Relaxed point defects in Zr6Pd11 (C2/m)

Each is one defect in a periodic cell, named by the atoms that it adds and removes. Nearby atoms may have rearranged, and its site needn't be the most stable one. Unless it was free, the lattice is the bulk crystal's, which may come from another functional.

One interstitial H atom (HPd22Zr12), relaxed in r2SCAN with the lattice free:
35
Lattice="4.6481 -1.7618 -0.0261 4.6403 5.2642 -0.0142 -0.5244 -3.4816 18.1769" pbc="T T T"
Pd 5.97 -0.05 0.452
Pd 5.939 3.547 0.539
Zr 4.037 1.725 1.533
Zr 4.029 -1.738 1.567
Pd 6.775 1.706 2.57
Pd 2.102 0.038 2.68
Pd 4.755 3.455 3.6
Pd 4.729 0.048 3.711
Zr 2.835 -1.792 4.691
Zr 2.82 1.785 4.713
Pd 0.898 -0.079 5.719
Pd 5.472 1.844 5.855
Pd 3.529 -0.07 6.853
Pd 8.115 1.84 6.981
Zr 6.206 -0.06 7.685
Zr 1.507 -1.677 7.851
Pd 4.569 1.656 8.995
Pd 4.367 -1.64 9.128
H 7.384 -0.022 9.297
Zr 7.237 1.756 10.278
Zr 2.547 0.034 10.415
Pd 0.641 -1.783 11.142
Pd 5.214 0.065 11.312
Pd 3.252 -1.809 12.317
Pd 7.859 0.09 12.391
Zr 5.941 -1.761 13.415
Zr 5.919 1.804 13.437
Pd 4.028 -0.018 14.425
Pd 4.003 -3.448 14.531
Pd 6.652 -0.02 15.457
Pd 1.985 -1.69 15.561
Zr 4.72 -1.71 16.594
Zr 4.723 1.756 16.566
Pd 2.816 -3.528 17.596
Pd 2.787 0.065 17.683
